Relaxed structures: amorphous Sb6Te85Se9

A learned potential made each cell by melting and quenching, and DFT then relaxed it at 0 K.

A cell of the glass, with its volume free (6 Sb, 9 Se and 85 Te atoms), relaxed in r2SCAN+rVV10:
100
Lattice="15.2158 0 0 0 15.2158 0 0 0 15.2158" pbc="T T T"
Te 13.029 8.408 0.026
Te 10.879 10.883 0.341
Te 9.629 6.065 0.403
Te 0.029 0.637 0.506
Te 5.397 5.42 0.477
Te 14.653 12.48 0.462
Te 11.418 3.973 0.928
Te 11.631 13.638 1.017
Te 6.899 10.792 1.264
Te 3.453 8.308 1.353
Se 15.02 4.889 1.572
Te 2.239 2.433 1.84
Te 14.555 10.043 1.813
Te 13.003 1.067 2.072
Se 7.179 14.956 2.053
Te 7.357 6.46 2.322
Sb 9.532 0.668 2.383
Te 3.303 15.108 2.629
Te 4.439 4.084 2.801
Te 10.497 9.931 2.958
Te 3.956 11.974 3.052
Te 1.113 6.539 3.178
Te 12.053 6.477 3.312
Se 8.751 2.901 3.626
Te 5.164 8.312 3.564
Te 8.529 11.568 3.835
Te 12.61 12.948 3.801
Sb 6.389 2.038 4.22
Te 1.56 11.2 4.186
Te 0.834 14.111 4.408
Te 14.575 1.403 4.671
Te 13.84 8.008 4.784
Te 12.093 4.016 5.036
Te 9.35 7.319 5.033
Te 10.304 13.872 4.962
Te 1.209 4.473 5.163
Te 2.729 8.35 5.277
Te 5.005 13.222 5.401
Te 7.787 0.214 6.328
Te 11.879 1.229 6.425
Te 5.833 3.757 6.445
Te 14.06 13.225 6.398
Te 12.048 9.476 6.533
Te 7.018 7.725 6.665
Sb 9.84 4.958 6.759
Se 4.278 1.804 6.928
Sb 13.79 5.59 7.003
Te 2.719 6.185 7.025
Te 0.929 2.055 7.141
Te 14.571 10.547 7.087
Te 4.965 11.141 7.142
Te 8.323 11.334 7.653
Te 9.569 1.757 7.954
Se 1.95 14.066 8.136
Te 10.927 12.356 8.153
Te 5.773 0.073 8.295
Se 11.553 6.027 8.38
Te 2.479 11.65 8.524
Te 14.261 3.247 8.793
Te 4.428 7.979 8.902
Te 8.368 8.482 9.051
Te 0.12 7.446 9.248
Te 7.965 5.61 9.448
Se 3.014 4.131 9.589
Te 8.085 13.259 9.729
Te 3.042 0.304 10.105
Te 11.858 10.538 10.073
Te 14.351 0.254 10.402
Te 11.031 2.77 10.711
Sb 0.748 4.924 10.721
Sb 4.683 5.845 10.728
Te 7.426 1.835 11.021
Te 5.643 12.639 10.975
Te 2.718 9.409 11.238
Se 11.887 0.445 11.323
Te 13.992 8.143 11.608
Te 14.861 12.869 11.706
Te 10.042 8.074 11.908
Te 12.765 4.593 12.033
Te 2.765 13.536 12.085
Te 8.717 5.598 12.204
Te 0.817 2.041 12.303
Te 12.167 12.146 12.271
Te 4.75 2.536 12.443
Te 8.694 15.136 12.429
Te 2.675 6.789 12.589
Se 6.945 11.356 12.792
Te 0.529 10.053 12.874
Te 6.388 7.517 13.36
Te 13.792 2.663 13.839
Te 2.563 3.902 13.955
Te 8.683 9.172 14.23
Te 4.874 9.752 14.543
Te 14.942 6.422 14.734
Te 5.816 1.392 14.759
Te 10.053 1.801 14.815
Te 7.272 13.123 14.845
Te 3.068 14.646 14.954
Te 7.652 3.477 15.086
Te 2.231 11.995 15.139

A cell of the glass, with its volume free (6 Sb, 9 Se and 85 Te atoms), relaxed in r2SCAN+rVV10:
100
Lattice="15.3176 0 0 0 15.3176 0 0 0 15.3176" pbc="T T T"
Te 9.175 2.363 0.18
Te 12.118 2.632 0.416
Te 15.253 2.536 0.461
Te 2.611 5.537 0.543
Te 9.809 10.648 0.534
Te 3.865 1.813 1.046
Te 10.893 6.123 1.13
Te 7.164 11.405 1.292
Te 3.189 8.553 1.443
Te 10.255 14.367 1.612
Te 0.265 5.348 2.081
Te 3.798 11.24 2.291
Te 0.695 11.724 2.424
Te 12.917 14.353 2.375
Te 7.091 5.474 2.49
Te 4.45 14.95 2.707
Te 15.269 1.292 2.898
Te 13.217 11.537 2.898
Te 6.767 1.292 3.046
Te 4.514 4.594 3.198
Te 13.251 8.367 3.209
Te 9.057 3.29 3.801
Te 0.544 7.685 3.784
Se 10.018 6.825 4.028
Te 7.04 9.468 4.161
Se 1.231 13.432 4.253
Te 1.635 3.167 4.35
Te 11.38 1.645 4.583
Te 13.162 4.116 4.699
Te 3.763 6.859 4.721
Te 9.938 14.326 4.653
Te 10.344 10.909 4.764
Te 3.975 10.533 5.038
Sb 7.701 6.806 5.224
Te 5.706 13.107 5.26
Te 7.483 0.129 5.497
Sb 11.53 8.157 5.676
Te 2.809 1.075 5.824
Te 1.569 11.636 6.162
Te 12.472 12.027 6.256
Te 5.644 2.831 6.37
Te 2.37 5.403 6.629
Sb 8.07 10.542 6.576
Te 8.361 3.896 6.679
Te 12.43 5.59 6.872
Te 11.739 1.816 7.376
Se 8.904 8.163 7.405
Te 14.981 7.454 7.546
Te 3.898 13.235 7.874
Se 15.1 14.904 7.904
Te 5.242 9.904 8.18
Te 9.9 0.025 8.261
Te 5.975 7.194 8.303
Te 1.843 9.231 8.393
Se 0.603 3.417 8.494
Sb 1.845 1.097 8.563
Te 11.306 12.893 8.647
Se 3.65 6.191 8.876
Te 13.018 8.904 8.92
Te 4.891 2.908 9.022
Te 6.376 13.921 9.097
Te 7.728 4.603 9.596
Te 0.305 11.148 9.657
Sb 13.578 0.026 9.959
Te 9.928 6.12 10.113
Te 9.143 10.418 10.212
Te 2.531 12.727 10.447
Te 6.376 0.992 10.471
Te 11.93 4.212 10.696
Sb 1.055 4.808 10.708
Te 5.135 10.332 10.992
Te 13.586 7.242 11.12
Te 10.224 2.182 11.465
Te 0.398 1.052 11.616
Te 7.399 8.874 11.713
Te 4.85 5.784 11.877
Te 3.226 3.502 12.038
Te 9.631 12.538 11.99
Te 14.265 13.472 12.024
Te 12.621 11.19 12.098
Se 14.757 3.335 12.232
Te 2.868 8.092 12.356
Te 6.932 13.331 12.514
Te 3.796 15.246 12.628
Te 11.478 7.908 12.879
Te 1.305 10.65 13.136
Te 8.796 3.784 13.21
Te 1.021 6.471 13.633
Te 12.926 0.421 13.997
Te 12.121 5.349 14.04
Te 5.518 1.621 14.169
Se 10.806 14.387 14.191
Se 3.205 11.816 14.531
Te 5.862 5.857 14.612
Te 2.221 14.181 14.615
Te 12.926 11.45 14.915
Te 14.91 9.494 15.031
Te 9.213 7.99 15.232
Te 5.592 8.54 15.211
Te 7.104 13.799 15.235

A cell of the glass, with its volume free (6 Sb, 9 Se and 85 Te atoms), relaxed in r2SCAN+rVV10:
100
Lattice="15.294 0 0 0 15.294 0 0 0 15.294" pbc="T T T"
Te 9.353 7.126 0.099
Se 8.724 1.311 0.351
Se 6.533 4.856 0.586
Te 3.014 11.695 0.649
Te 11.752 12.887 0.592
Te 12.589 0.938 0.686
Te 0.644 3.69 0.704
Te 12.242 3.685 0.845
Sb 9.386 3.829 0.825
Te 12.847 8.63 0.829
Te 0.28 7.757 1.138
Sb 14.268 11.548 1.243
Te 6.374 1.233 1.286
Te 4.146 4.616 1.399
Te 5.455 8.776 1.446
Te 0.592 1.019 1.692
Te 3.178 0.479 2.51
Sb 7.482 7.06 2.475
Se 1.101 9.741 2.488
Se 8.296 9.631 2.812
Te 5.645 12.69 2.872
Te 10.424 12.789 3.036
Te 14.888 13.574 3.248
Te 0.223 5.735 3.304
Sb 9.656 0.58 3.6
Te 9.134 3.53 3.698
Te 6.575 15.226 3.806
Se 12.312 1.076 3.854
Te 3.615 8.34 4.02
Te 11.528 7.051 4.117
Sb 12.253 3.64 4.225
Te 11.1 10.019 4.161
Te 1.934 12.449 4.253
Te 6.8 10.873 4.607
Te 15.197 3.074 4.973
Te 4.795 3.777 4.957
Te 3.279 1.408 5.109
Te 5.782 7.028 5.208
Te 14.55 7.555 5.229
Te 13.514 10.913 5.396
Te 14.414 0.305 5.982
Te 7.059 2.62 6.12
Te 11.884 13.331 6.09
Te 10.033 6.057 6.268
Se 1.327 11.116 6.327
Te 9.686 0.184 6.401
Te 1.869 8.274 6.421
Se 4.773 12.358 6.587
Te 7.167 13.754 6.749
Te 11.471 3.788 7.024
Se 2.271 5.61 7.097
Te 1.336 14.549 7.197
Sb 15.122 4.809 7.33
Te 7.544 8.935 7.304
Te 11.663 8.456 7.865
Te 5.242 2.07 8.218
Te 13.573 10.471 8.353
Te 5.366 5.639 8.54
Te 9.56 10.212 8.849
Te 0.444 2.48 8.919
Te 12.477 13.591 8.885
Te 5.215 8.859 9.021
Te 4.534 11.667 9.019
Te 6.464 15.094 9.238
Te 12.382 1.095 9.37
Te 9.585 1.123 9.625
Te 7.813 4.938 9.689
Te 0.408 13.98 9.846
Te 12.058 6.339 10.069
Te 14.807 6.999 10.203
Te 1.489 10.764 10.219
Te 7.67 12.163 10.369
Te 3.801 4.906 10.795
Se 2.755 14.259 10.816
Te 3.193 1.608 10.881
Te 2.59 8.273 10.884
Te 8.247 7.245 11.114
Te 14.135 10.214 11.339
Te 0.091 3.858 11.367
Te 12.384 4.019 11.979
Te 9.97 12.467 12.009
Te 5.653 1.177 12.134
Te 5.98 10.758 12.208
Te 9.178 1.153 12.349
Te 10.63 9.839 12.42
Te 13.542 12.863 12.381
Te 5.744 4.382 12.747
Te 0.299 1.352 12.76
Te 9.542 3.864 12.78
Te 6.157 7.199 13.003
Te 15.225 6.92 13.07
Te 12.94 0.711 13.161
Te 3.073 9.819 13.733
Te 12.63 6.647 13.947
Te 6.628 12.427 14.31
Te 0.329 12.561 14.258
Te 2.907 3.593 14.365
Te 4.244 13.739 14.47
Te 3.553 7.405 15.184
Te 9.95 9.89 15.165

A cell of the glass, with its volume free (6 Sb, 9 Se and 85 Te atoms), relaxed in r2SCAN+rVV10:
100
Lattice="15.3805 0 0 0 15.3805 0 0 0 15.3805" pbc="T T T"
Te 4.501 2.209 0.133
Te 14.45 11.685 0.079
Se 12.595 13.441 0.072
Te 14.095 0.366 0.225
Te 0.481 2.917 0.307
Te 12.616 9.611 0.795
Te 4.558 4.888 0.895
Te 10.587 0.48 1.28
Te 2.735 10.424 1.434
Te 9.768 12.026 1.606
Se 14.138 6.254 1.862
Te 2.97 1.106 2.174
Te 7.834 10.185 2.38
Te 8.178 14.369 2.415
Te 9.615 8.008 2.703
Te 11.851 5.331 2.77
Te 0.432 4.566 2.88
Te 1.682 12.801 3.067
Te 6.98 1.758 3.155
Te 1.599 8.52 3.169
Te 5.743 12.82 3.158
Te 6.053 4.797 3.359
Te 5.752 7.58 3.405
Te 13.641 9.768 3.36
Te 13.439 1.992 3.58
Te 14.444 13.343 3.943
Te 11.354 0.124 3.964
Sb 4.932 0.339 4.711
Se 3.689 8.269 4.754
Se 0.094 6.504 4.885
Te 11.621 10.921 4.892
Te 0.257 0.303 4.98
Te 12.616 4.19 5.118
Te 9.033 2.314 5.266
Te 10.341 8.528 5.329
Te 2.003 3.041 5.441
Te 2.504 11.831 5.522
Te 6.796 11.891 5.617
Te 8.177 4.872 5.961
Sb 2.083 6.268 6.494
Te 7.131 14.548 6.52
Te 2.551 14.382 6.58
Te 14.786 9.387 6.774
Te 4.677 2.333 6.856
Te 7.291 8.288 7.074
Te 12.42 15.366 7.267
Se 1.801 8.744 7.512
Te 11.007 2.337 7.706
Te 0.478 2.788 7.752
Te 4.873 7.422 8.085
Te 4.783 11.514 8.187
Te 14.961 12.125 8.175
Te 12.613 5.855 8.296
Se 10.528 13.912 8.268
Se 6.769 1.586 8.442
Te 0.22 5.441 8.588
Te 7.769 10.635 8.758
Te 8.458 4.366 8.883
Se 10.43 9.983 8.902
Sb 5.533 14.485 8.87
Te 9.91 6.75 9.128
Te 13.513 8.389 9.186
Te 0.348 14.841 9.269
Te 4.319 4.752 9.401
Sb 9.372 0.297 9.896
Te 3 2.16 10.178
Te 3.115 11.553 10.478
Te 7.622 13.46 10.506
Te 13.934 11.321 10.592
Te 13.245 2.433 10.663
Sb 11.081 11.722 10.682
Te 2.72 14.292 11.095
Te 5.11 8.515 11.252
Te 14.85 4.482 11.637
Te 14.533 0.174 11.7
Te 7.698 4.812 11.798
Te 10.746 5.864 11.946
Te 7.822 8.824 11.949
Te 1.66 7.002 11.999
Se 10.761 15.051 12.008
Sb 4.073 5.495 12.18
Te 12.752 7.806 12.211
Te 6.751 2.219 12.302
Te 2.595 2.931 12.759
Te 11.126 9.962 13.01
Te 10.759 2.005 13.149
Te 0.695 12.825 13.116
Te 3.797 10.071 13.214
Te 4.764 15.026 13.176
Te 6.661 11.436 13.97
Te 9.208 12.595 14.265
Te 14.216 4.78 14.38
Te 8.359 1.701 14.578
Te 7.701 7.988 14.627
Te 1.426 6.822 14.724
Te 10.9 4.995 14.751
Te 8.089 5.224 14.914
Te 5.03 13.295 15.281
Te 1.217 14.475 15.262
Te 3.929 8.184 15.35

A cell of the glass, with its volume free (6 Sb, 9 Se and 85 Te atoms), relaxed in r2SCAN+rVV10:
100
Lattice="15.2272 0 0 0 15.2272 0 0 0 15.2272" pbc="T T T"
Te 12.59 0.764 0.231
Te 9.048 4.782 0.355
Te 14.192 13.759 0.84
Te 11.23 10.818 0.864
Te 6.863 2.674 1.226
Te 14.742 8.44 1.246
Te 1.262 11.421 1.231
Te 14.943 4.331 1.335
Te 3.236 1.695 1.431
Te 3.907 8.988 1.42
Se 6.67 11.968 1.677
Te 5.542 6.816 1.924
Sb 6.468 14.64 1.853
Te 1.362 6.434 2.009
Te 2.925 13.504 2.015
Te 12.356 7.47 2.334
Te 9.313 14.822 2.317
Te 7.751 8.457 2.556
Te 10.917 3.37 3.018
Te 0.548 0.743 3.075
Te 12.623 12.812 3.061
Te 9.394 6.041 3.231
Te 3.462 3.936 3.279
Se 9.793 10.48 3.587
Te 6.189 3.018 3.843
Te 0.565 10.518 3.838
Sb 7.77 11.946 4.024
Te 3.245 9.585 4.237
Te 0.08 3.392 4.343
Te 9.077 1.463 4.543
Te 13.541 15.01 4.585
Te 12.611 8.528 4.954
Te 2.514 12.939 4.961
Te 6.446 9.601 5.106
Te 12.648 3.616 5.226
Te 3.869 6.212 5.311
Te 2.514 0.489 5.358
Te 10.027 6.88 5.865
Te 0.788 6.616 5.973
Te 7.423 14.631 6.061
Te 10.928 13.177 6.469
Te 10.314 10.503 6.712
Te 7.716 5.47 6.808
Te 1.44 9.563 6.839
Se 5.303 11.205 6.949
Te 13.769 12.654 7.004
Te 13.459 7.026 7.312
Te 9.624 3.247 7.464
Te 4.203 4.497 7.461
Te 11.847 1.132 7.646
Te 6.493 1.453 7.655
Te 1.588 12.356 7.732
Te 14.336 2.679 7.947
Te 4.068 0.101 7.981
Te 7.116 12.171 8.403
Te 1.471 4.943 8.513
Te 4.573 7.256 8.944
Sb 13.629 10.449 9.006
Te 7.676 7.27 9.097
Se 11.01 10.21 9.195
Se 10.349 6.751 9.558
Sb 14.231 14.294 9.616
Te 1.195 8.817 9.892
Se 11.8 15.216 9.962
Sb 10.053 4.264 10.128
Te 14.498 6.284 10.123
Te 7.1 4.001 10.312
Te 4.2 9.796 10.309
Te 1.935 0.913 10.352
Te 13.238 3.72 10.41
Te 5.004 13.712 10.413
Te 7.073 10.128 10.535
Te 8.144 1.02 10.771
Te 2.733 3.731 10.827
Se 13.921 12.151 11.006
Te 9 13.529 11.193
Te 4.191 6.101 11.763
Te 9.893 10.184 12.15
Te 4.086 0.612 12.185
Te 14.911 0.664 12.27
Te 12.404 9.007 12.401
Te 6.623 12.637 12.62
Te 0.922 9.047 12.663
Te 1.663 11.808 12.994
Te 9.272 2.259 13.125
Te 7.221 4.128 13.125
Sb 4.156 8.827 13.15
Se 6.714 7.839 13.19
Te 12.4 4.493 13.391
Te 11.126 14.57 13.552
Te 14.907 5.41 13.857
Se 4.076 11.565 13.939
Te 2.498 2.834 14.225
Te 10.675 6.644 14.158
Te 13.214 11.052 14.173
Te 1.303 14.805 14.222
Te 6.548 15.102 14.266
Te 8.514 9.19 14.473
Te 3.589 5.35 14.575
Te 9.453 12.944 15.124

A cell of the glass, with its volume free (6 Sb, 9 Se and 85 Te atoms), relaxed in r2SCAN+rVV10:
100
Lattice="15.3269 0 0 0 15.3269 0 0 0 15.3269" pbc="T T T"
Te 7.705 8.667 0.048
Te 13.545 0.523 0.235
Te 4.83 6.899 0.226
Te 5.795 10.788 0.259
Te 3.746 13.486 0.332
Te 12.609 12.7 0.504
Sb 2.004 0.631 0.699
Te 1.505 9.578 0.74
Te 10.334 10.888 0.719
Te 15.076 2.869 0.798
Te 14.334 8.147 1.086
Te 2.49 5.648 1.205
Te 11.35 7.065 1.305
Te 11.567 4.39 2.067
Te 7.198 5.219 2.076
Te 8.96 0.941 2.207
Te 7.401 12.586 2.531
Te 12.115 0.986 2.728
Se 3.263 1.794 2.696
Sb 5.337 0.224 2.867
Te 7.555 7.854 3.02
Te 4.863 8.805 2.991
Te 2.069 10.476 3.251
Te 0.781 12.995 3.331
Te 10.207 10.464 3.452
Te 13.606 11.822 3.46
Te 9.297 4.272 3.679
Te 14.753 0.801 3.806
Te 3.134 6.536 3.849
Te 11.924 8.257 3.913
Te 9.367 14.116 3.992
Te 14.15 5.59 4.397
Se 5.905 11.886 4.429
Te 1.275 4.292 4.509
Te 3.938 13.729 4.709
Te 6.595 1.848 4.789
Te 11.108 1.582 5.585
Te 2.2 0.711 5.67
Te 4.202 2.994 5.961
Te 14.086 11.312 6.297
Te 13.627 1.065 6.425
Te 9.603 7.346 6.534
Te 0.8 9.175 6.634
Te 8.252 12.53 6.556
Te 14.454 7.056 6.814
Te 11.906 9.651 6.757
Te 4.801 5.871 6.871
Te 11.334 5.288 7.224
Te 4.634 9.814 7.305
Te 2.105 4.739 7.48
Se 6.966 15.033 7.546
Te 3.074 12.111 7.623
Te 10.722 13.167 7.629
Te 8.522 3.268 7.81
Te 14.475 3.671 7.995
Te 1.49 14.973 8.178
Te 6.083 2.026 8.635
Te 6.859 10.87 8.635
Te 7.772 7.385 8.696
Se 11.515 1.92 9.481
Te 4.305 5.107 9.465
Te 13.8 14.027 9.631
Sb 9.717 14.884 9.667
Sb 6.006 13.695 9.773
Te 3.533 0.506 9.929
Te 8.457 4.981 10.004
Te 11.69 5.963 10.011
Se 0 2.838 10.205
Te 14.333 6.806 10.214
Te 1.97 8.877 10.171
Te 11.299 9.892 10.236
Te 14.016 9.682 10.356
Te 2.083 11.752 10.383
Se 8.368 12.694 10.651
Sb 13.372 1.152 11.101
Te 6.578 0.989 11.258
Te 11.67 13.721 11.398
Te 5.444 7.82 11.6
Te 9.841 2.424 11.835
Te 4.547 11.828 11.889
Te 7.96 9.07 12.454
Te 0.93 14.438 12.582
Te 2.96 8.414 12.717
Se 11.981 3.378 12.954
Te 10.924 9.445 12.952
Sb 3.692 14.744 13.005
Te 11.556 6.094 13.148
Te 5.564 5.223 13.298
Te 8.685 5.924 13.323
Te 1.305 5.563 13.394
Te 7.271 12.056 13.448
Se 15.107 3.495 13.606
Te 13.726 11.348 13.601
Te 14.795 7.71 13.724
Se 3.327 1.89 14.202
Te 0.979 12.165 14.381
Te 8.94 3.311 14.519
Te 6.881 14.784 14.472
Te 6.158 2.704 14.831
Te 9.543 0.017 14.911
